Relaxed structures from a DFT study of an adatom of Pd on free-standing monolayer 2H-MoSe2

They can include metastable forms and reference structures, such as a clean host or a free molecule. Learned potentials proposed many of the starting structures, and made any amorphous part.

A slab (Mo36PdSe72, charge +1, net moment 1 μB), relaxed in rev-vdW-DF2:
109
Lattice="19.8217 0 0 -9.9108 17.1661 0 0 0 19" pbc="T T F"
Se 6.602 1.909 7.128
Se 9.911 1.91 7.116
Se 13.219 1.909 7.128
Se -1.651 4.756 7.145
Se 1.65 4.756 7.145
Se 4.956 4.766 7.127
Se 8.26 4.769 7.115
Se 11.561 4.769 7.115
Se 14.865 4.766 7.127
Se -3.305 7.627 7.117
Se 0 7.623 7.123
Se 3.305 7.627 7.117
Se 6.608 7.63 7.116
Se 9.911 7.633 7.116
Se 13.214 7.63 7.116
Se -4.957 10.493 7.117
Se -1.651 10.489 7.115
Se 1.651 10.489 7.115
Se 4.958 10.493 7.117
Se 8.264 10.494 7.128
Se 11.558 10.495 7.128
Se -6.614 13.357 7.14
Se -3.311 13.354 7.122
Se 0 13.353 7.115
Se 3.311 13.354 7.123
Se 6.615 13.357 7.141
Se -4.965 16.218 7.141
Se -1.653 16.213 7.116
Se 1.653 16.213 7.116
Se 4.966 16.218 7.143
Se 0 1.873 7.232
Se 3.301 1.906 7.152
Se 16.519 1.907 7.151
Se 9.911 13.359 7.158
Se -8.293 16.231 7.232
Se 8.292 16.231 7.232
Mo 3.326 0.013 8.841
Mo 6.619 -0.001 8.8
Mo 9.911 0.001 8.789
Mo 13.203 0 8.8
Mo 16.497 0.015 8.841
Mo 1.676 2.87 8.845
Mo 4.959 2.867 8.813
Mo 8.261 2.864 8.792
Mo 11.561 2.864 8.792
Mo 14.862 2.867 8.813
Mo 18.144 2.87 8.844
Mo -3.31 5.73 8.801
Mo 0 5.729 8.812
Mo 3.31 5.729 8.801
Mo 6.613 5.724 8.793
Mo 9.91 5.725 8.789
Mo 13.209 5.724 8.793
Mo -4.956 8.585 8.789
Mo -1.654 8.583 8.791
Mo 1.654 8.583 8.791
Mo 4.956 8.585 8.789
Mo 8.258 8.58 8.793
Mo 11.563 8.58 8.793
Mo -6.603 11.436 8.801
Mo -3.301 11.442 8.791
Mo 0 11.445 8.788
Mo 3.302 11.442 8.791
Mo 6.604 11.436 8.801
Mo 9.91 11.44 8.814
Mo -4.952 14.304 8.81
Mo -1.651 14.305 8.79
Mo 1.652 14.305 8.791
Mo 4.952 14.304 8.811
Mo 8.252 14.281 8.845
Mo 11.571 14.28 8.843
Mo 0 0.007 8.947
Se 3.33 1.919 10.512
Se 6.621 1.909 10.474
Se 9.911 1.908 10.464
Se 13.2 1.91 10.474
Se 16.492 1.92 10.513
Se -1.668 4.804 10.491
Se 1.668 4.805 10.491
Se 4.967 4.782 10.476
Se 8.264 4.771 10.466
Se 11.557 4.771 10.466
Se 14.855 4.782 10.475
Se -3.308 7.64 10.468
Se 0 7.644 10.472
Se 3.308 7.64 10.468
Se 6.606 7.63 10.465
Se 9.911 7.628 10.466
Se 13.215 7.63 10.465
Se -4.947 10.484 10.468
Se -1.649 10.491 10.464
Se 1.649 10.491 10.464
Se 4.948 10.484 10.469
Se 8.254 10.477 10.476
Se 11.567 10.477 10.476
Se -6.58 13.319 10.493
Se -3.293 13.345 10.47
Se 3.293 13.345 10.471
Se 6.581 13.32 10.494
Se 9.912 13.328 10.509
Se 0 13.351 10.463
Se -4.917 16.209 10.49
Se -1.64 16.209 10.468
Se 1.64 16.21 10.468
Se 4.917 16.21 10.49
Se -0.001 2.066 10.577
Se -8.128 16.138 10.57
Se 8.127 16.138 10.572
Pd -0.001 0.01 11.885

A slab (Mo36PdSe72), relaxed in rev-vdW-DF2:
109
Lattice="19.8217 0 0 -9.9108 17.1661 0 0 0 19" pbc="T T F"
Se 6.601 1.909 7.138
Se 9.911 1.909 7.127
Se 13.221 1.908 7.139
Se 4.954 4.762 7.139
Se 8.258 4.768 7.128
Se 11.564 4.768 7.128
Se 14.868 4.762 7.139
Se -3.304 7.627 7.127
Se 0 7.622 7.133
Se 3.304 7.627 7.127
Se 6.609 7.628 7.128
Se 9.911 7.63 7.128
Se 13.213 7.628 7.127
Se -4.957 10.491 7.127
Se -1.652 10.49 7.124
Se 1.653 10.49 7.124
Se 4.957 10.491 7.128
Se 8.263 10.495 7.14
Se 11.558 10.495 7.139
Se -3.309 13.354 7.132
Se 0 13.352 7.123
Se 3.31 13.354 7.133
Se -1.653 16.213 7.126
Se 1.654 16.213 7.127
Se 0 1.87 7.247
Se 3.297 1.903 7.167
Se 16.525 1.903 7.168
Se -1.65 4.759 7.151
Se 1.651 4.759 7.151
Se -6.615 13.357 7.151
Se 6.615 13.357 7.152
Se 9.911 13.359 7.169
Se -8.291 16.23 7.247
Se -4.964 16.216 7.15
Se 4.964 16.216 7.151
Se 8.291 16.23 7.247
Mo 6.617 -0.001 8.809
Mo 9.911 0 8.798
Mo 13.205 -0.001 8.809
Mo 4.96 2.863 8.823
Mo 8.261 2.862 8.802
Mo 11.561 2.862 8.802
Mo 14.862 2.863 8.823
Mo -3.307 5.73 8.809
Mo 0 5.727 8.819
Mo 3.307 5.73 8.809
Mo 6.609 5.723 8.803
Mo 9.911 5.722 8.8
Mo 13.213 5.723 8.803
Mo -4.955 8.583 8.798
Mo -1.652 8.585 8.799
Mo 1.653 8.585 8.799
Mo 4.955 8.583 8.799
Mo 8.259 8.58 8.803
Mo 11.563 8.581 8.803
Mo -6.602 11.436 8.81
Mo -3.302 11.442 8.799
Mo 0 11.444 8.795
Mo 3.302 11.442 8.799
Mo 6.602 11.436 8.811
Mo 9.911 11.439 8.824
Mo -4.951 14.302 8.819
Mo -1.649 14.304 8.798
Mo 1.65 14.304 8.799
Mo 4.951 14.302 8.82
Mo 3.331 0.006 8.852
Mo 16.491 0.006 8.853
Mo 1.671 2.881 8.853
Mo 18.151 2.881 8.853
Mo 8.251 14.278 8.854
Mo 11.571 14.278 8.853
Mo 0 -0.001 8.964
Se 3.324 1.919 10.517
Se 6.621 1.908 10.483
Se 9.911 1.906 10.473
Se 13.201 1.908 10.483
Se 16.498 1.919 10.517
Se -1.666 4.807 10.501
Se 1.666 4.807 10.501
Se 4.963 4.779 10.483
Se 8.262 4.769 10.474
Se 11.56 4.77 10.474
Se 14.859 4.779 10.483
Se -3.306 7.64 10.475
Se 0 7.643 10.477
Se 3.306 7.64 10.476
Se 6.606 7.629 10.474
Se 9.911 7.626 10.474
Se 13.215 7.63 10.473
Se -4.947 10.483 10.475
Se -1.649 10.492 10.47
Se 1.649 10.492 10.471
Se 4.947 10.483 10.476
Se 8.253 10.478 10.484
Se 11.569 10.478 10.484
Se -6.58 13.319 10.501
Se -3.291 13.344 10.477
Se 0 13.348 10.47
Se 3.291 13.344 10.478
Se 6.581 13.319 10.502
Se 9.911 13.329 10.518
Se -4.914 16.205 10.5
Se -1.641 16.209 10.475
Se 1.641 16.209 10.475
Se 4.914 16.205 10.501
Se 0 2.064 10.583
Se -8.122 16.134 10.583
Se 8.123 16.134 10.584
Pd 0 -0.001 11.877

A slab (Mo36PdSe72, charge -1, net moment 1 μB), relaxed in r2SCAN+rVV10:
109
Lattice="19.822 0 0 -9.911 17.1663 0 0 0 19" pbc="T T F"
Se 3.297 1.903 7.196
Se 6.6 1.908 7.168
Se 9.91 1.908 7.157
Se 13.22 1.908 7.169
Se 16.522 1.903 7.197
Se -1.652 4.759 7.181
Se 1.649 4.759 7.181
Se 4.953 4.761 7.169
Se 8.258 4.767 7.158
Se 11.562 4.767 7.159
Se 14.867 4.761 7.169
Se -3.306 7.626 7.158
Se -0.001 7.622 7.162
Se 3.303 7.627 7.158
Se 6.607 7.628 7.157
Se 9.91 7.629 7.159
Se 13.212 7.628 7.157
Se -4.959 10.49 7.158
Se -1.654 10.489 7.154
Se 1.651 10.489 7.154
Se 4.956 10.49 7.158
Se 8.263 10.494 7.169
Se 11.556 10.494 7.169
Se -6.615 13.356 7.181
Se -3.311 13.354 7.161
Se -0.001 13.351 7.154
Se 3.308 13.354 7.162
Se 6.612 13.356 7.181
Se 9.909 13.357 7.197
Se -4.965 16.214 7.18
Se -1.654 16.213 7.157
Se 1.652 16.213 7.158
Se 4.962 16.214 7.181
Se -0.002 1.872 7.273
Se -8.291 16.229 7.273
Se 8.287 16.229 7.274
Mo 6.614 -0.001 8.822
Mo 9.91 0 8.811
Mo 13.205 -0.001 8.822
Mo 4.958 2.862 8.835
Mo 8.26 2.861 8.815
Mo 11.559 2.861 8.815
Mo 14.861 2.862 8.836
Mo -3.309 5.728 8.822
Mo -0.001 5.728 8.831
Mo 3.306 5.728 8.822
Mo 6.608 5.723 8.815
Mo 9.91 5.721 8.812
Mo 13.211 5.723 8.815
Mo -1.653 8.584 8.811
Mo 1.65 8.584 8.811
Mo 4.955 8.582 8.811
Mo 8.257 8.58 8.815
Mo 11.562 8.58 8.815
Mo 14.864 8.582 8.811
Mo -6.604 11.436 8.822
Mo -3.303 11.443 8.811
Mo -0.001 11.443 8.808
Mo 3.3 11.443 8.811
Mo 6.602 11.436 8.822
Mo 9.91 11.439 8.836
Mo -4.951 14.301 8.831
Mo -1.652 14.303 8.811
Mo 1.649 14.303 8.811
Mo 4.948 14.301 8.832
Mo 3.33 0.007 8.864
Mo 16.489 0.007 8.864
Mo 1.672 2.88 8.864
Mo 18.148 2.88 8.864
Mo 8.251 14.276 8.864
Mo 11.568 14.276 8.864
Mo 19.821 -0.001 8.966
Se 3.322 1.918 10.511
Se 6.619 1.908 10.478
Se 9.909 1.905 10.469
Se 13.201 1.908 10.478
Se 16.497 1.918 10.512
Se -1.666 4.806 10.495
Se 1.663 4.805 10.495
Se 4.962 4.778 10.478
Se 8.261 4.769 10.468
Se 11.558 4.769 10.469
Se 14.857 4.778 10.479
Se -3.308 7.639 10.47
Se -0.001 7.642 10.473
Se 3.305 7.639 10.469
Se 6.605 7.629 10.469
Se 9.91 7.625 10.469
Se 13.215 7.629 10.469
Se -4.949 10.482 10.469
Se -1.65 10.491 10.465
Se 1.647 10.491 10.465
Se 4.946 10.482 10.47
Se 8.253 10.478 10.478
Se 11.567 10.478 10.478
Se -6.582 13.321 10.495
Se -3.293 13.344 10.472
Se -0.002 13.347 10.465
Se 3.29 13.344 10.473
Se 6.579 13.32 10.495
Se 9.91 13.328 10.512
Se -4.918 16.204 10.494
Se -1.643 16.209 10.469
Se 1.64 16.208 10.47
Se 4.915 16.204 10.495
Se -0.001 2.057 10.576
Se -8.13 16.137 10.576
Se 8.127 16.136 10.576
Pd 19.82 -0.001 11.846

A slab (Mo36PdSe72, charge -1, net moment 1 μB), relaxed in rev-vdW-DF2:
109
Lattice="19.8217 0 0 -9.9108 17.1661 0 0 0 19" pbc="T T F"
Se 3.304 1.907 6.948
Se 6.608 1.905 6.948
Se 9.91 1.905 6.949
Se 13.214 1.907 6.949
Se 4.953 4.768 6.95
Se 8.259 4.769 6.947
Se 11.564 4.768 6.949
Se 14.867 4.77 6.95
Se 3.301 7.631 6.95
Se 6.607 7.629 6.947
Se 9.91 7.629 6.946
Se 13.216 7.631 6.949
Se 4.952 10.491 6.948
Se 8.259 10.491 6.947
Se 11.566 10.49 6.947
Se 6.607 13.352 6.946
Se 9.913 13.351 6.945
Se -0.009 1.903 6.966
Se 16.529 1.903 6.966
Se -1.652 4.759 6.967
Se 1.65 4.77 6.95
Se -3.301 7.624 6.958
Se -0.004 7.624 6.959
Se -4.954 10.49 6.953
Se -1.652 10.492 6.953
Se 1.65 10.491 6.954
Se -6.61 13.356 6.954
Se -3.302 13.35 6.951
Se -0.001 13.351 6.952
Se 3.307 13.357 6.955
Se -8.267 16.217 6.963
Se -4.961 16.213 6.955
Se -1.652 16.212 6.952
Se 1.658 16.213 6.955
Se 4.965 16.219 6.964
Se 8.26 16.225 6.964
Mo 3.301 0.005 8.629
Mo 6.607 0 8.623
Mo 9.911 -0.001 8.623
Mo 13.218 0.004 8.629
Mo 16.525 0.003 8.649
Mo 19.817 0.003 8.649
Mo 1.658 2.864 8.612
Mo 4.959 2.859 8.62
Mo 8.259 2.862 8.621
Mo 11.558 2.859 8.62
Mo 14.861 2.865 8.613
Mo 0.001 5.717 8.632
Mo 3.304 5.727 8.621
Mo 6.608 5.722 8.62
Mo 9.91 5.722 8.619
Mo 13.213 5.727 8.621
Mo 16.516 5.717 8.632
Mo -4.956 8.583 8.625
Mo -1.652 8.588 8.629
Mo 1.651 8.583 8.625
Mo 4.956 8.583 8.62
Mo 8.259 8.582 8.618
Mo 11.562 8.583 8.62
Mo -6.608 11.444 8.623
Mo -3.303 11.445 8.626
Mo -0.002 11.445 8.626
Mo 3.303 11.445 8.623
Mo 6.604 11.441 8.618
Mo 9.914 11.441 8.618
Mo -4.952 14.303 8.625
Mo -1.652 14.304 8.625
Mo 1.648 14.304 8.626
Mo 4.962 14.307 8.628
Mo 8.261 14.299 8.609
Mo 11.557 14.305 8.627
Mo 18.17 2.855 8.651
Se 3.305 1.913 10.298
Se 6.607 1.908 10.295
Se 9.91 1.907 10.295
Se 13.214 1.913 10.297
Se -1.652 4.772 10.314
Se 1.657 4.765 10.299
Se 4.956 4.768 10.29
Se 8.259 4.771 10.294
Se 11.562 4.768 10.29
Se 14.86 4.766 10.299
Se -3.305 7.629 10.3
Se 0 7.628 10.3
Se 3.304 7.63 10.296
Se 6.61 7.628 10.293
Se 9.908 7.628 10.293
Se 13.213 7.63 10.296
Se -4.957 10.491 10.296
Se -1.652 10.495 10.302
Se 1.652 10.491 10.296
Se 4.956 10.491 10.294
Se 8.259 10.491 10.288
Se 11.562 10.49 10.294
Se 6.613 13.348 10.295
Se 9.907 13.347 10.295
Se -6.609 13.352 10.296
Se -3.301 13.351 10.3
Se -0.003 13.351 10.3
Se 3.306 13.353 10.296
Se -8.255 16.209 10.31
Se -4.956 16.213 10.296
Se -1.652 16.213 10.295
Se 1.653 16.214 10.297
Se 4.954 16.21 10.311
Se -0.008 1.901 10.357
Se 16.528 1.901 10.357
Se 8.261 16.224 10.356
Pd 18.169 0.954 12.055

A slab (Mo36PdSe72, charge -2), relaxed in rev-vdW-DF2:
109
Lattice="19.8217 0 0 -9.9108 17.1661 0 0 0 19" pbc="T T F"
Se -0.023 1.893 6.944
Se 3.3 1.906 6.926
Se 6.609 1.898 6.924
Se 9.909 1.898 6.924
Se 13.216 1.905 6.925
Se 16.54 1.893 6.946
Se 1.651 4.765 6.924
Se 4.953 4.767 6.921
Se 8.259 4.77 6.914
Se 11.565 4.767 6.921
Se 14.868 4.765 6.924
Se -3.296 7.622 6.94
Se -0.008 7.622 6.94
Se 3.298 7.636 6.926
Se 6.609 7.63 6.917
Se 9.909 7.63 6.917
Se 13.22 7.637 6.926
Se -4.951 10.494 6.94
Se -1.652 10.497 6.937
Se 1.648 10.494 6.94
Se 4.948 10.493 6.929
Se 8.259 10.496 6.928
Se 11.57 10.494 6.929
Se -3.298 13.347 6.939
Se -0.006 13.347 6.938
Se -6.611 13.362 6.946
Se 3.307 13.362 6.945
Se 6.609 13.353 6.932
Se 9.909 13.354 6.933
Se -4.967 16.207 6.943
Se -1.652 16.205 6.939
Se 1.663 16.207 6.942
Se 8.259 16.236 6.948
Se -1.651 4.749 6.951
Se -8.277 16.221 6.956
Se 4.973 16.221 6.956
Mo 3.297 0.01 8.613
Mo 13.221 0.01 8.613
Mo 16.536 0.009 8.649
Mo 19.804 0.01 8.649
Mo 18.171 2.842 8.645
Mo 1.645 2.857 8.584
Mo 4.964 2.859 8.592
Mo 8.258 2.865 8.593
Mo 11.555 2.859 8.592
Mo 14.87 2.857 8.583
Mo 0.006 5.71 8.609
Mo 3.306 5.729 8.593
Mo 6.611 5.723 8.59
Mo 9.908 5.724 8.589
Mo 13.213 5.729 8.592
Mo 16.513 5.71 8.609
Mo -4.952 8.583 8.606
Mo -1.653 8.594 8.612
Mo 1.648 8.583 8.606
Mo 4.959 8.58 8.597
Mo 8.259 8.58 8.593
Mo 11.558 8.581 8.597
Mo -6.606 11.447 8.609
Mo -3.299 11.446 8.616
Mo -0.005 11.446 8.616
Mo 3.302 11.447 8.609
Mo 6.602 11.439 8.6
Mo 9.917 11.438 8.6
Mo -4.946 14.298 8.616
Mo -1.652 14.3 8.616
Mo 1.641 14.298 8.616
Mo 4.968 14.306 8.616
Mo 8.257 14.311 8.591
Mo 11.551 14.307 8.617
Mo -3.306 17.163 8.605
Mo 0.002 17.162 8.605
Se 3.302 1.921 10.276
Se 6.608 1.91 10.271
Se 9.91 1.91 10.271
Se 13.215 1.92 10.275
Se -1.652 4.773 10.297
Se 1.662 4.761 10.275
Se 4.957 4.769 10.259
Se 8.259 4.776 10.268
Se 11.561 4.769 10.259
Se 14.857 4.76 10.274
Se -3.304 7.621 10.278
Se 0 7.621 10.278
Se 3.305 7.627 10.273
Se 6.614 7.623 10.271
Se 9.904 7.623 10.271
Se 13.213 7.627 10.272
Se -4.957 10.488 10.281
Se -1.652 10.495 10.296
Se 1.653 10.488 10.28
Se 4.956 10.487 10.277
Se 8.259 10.487 10.266
Se 11.562 10.487 10.277
Se -3.297 13.347 10.297
Se -0.007 13.347 10.297
Se 6.617 13.347 10.283
Se 9.9 13.347 10.282
Se -6.612 13.354 10.284
Se 3.308 13.354 10.283
Se -8.255 16.213 10.302
Se -4.96 16.216 10.281
Se -1.652 16.216 10.279
Se 1.656 16.216 10.28
Se 4.951 16.212 10.302
Se -0.02 1.898 10.37
Se 16.536 1.898 10.369
Se 8.259 16.236 10.374
Pd 18.167 0.954 12.086
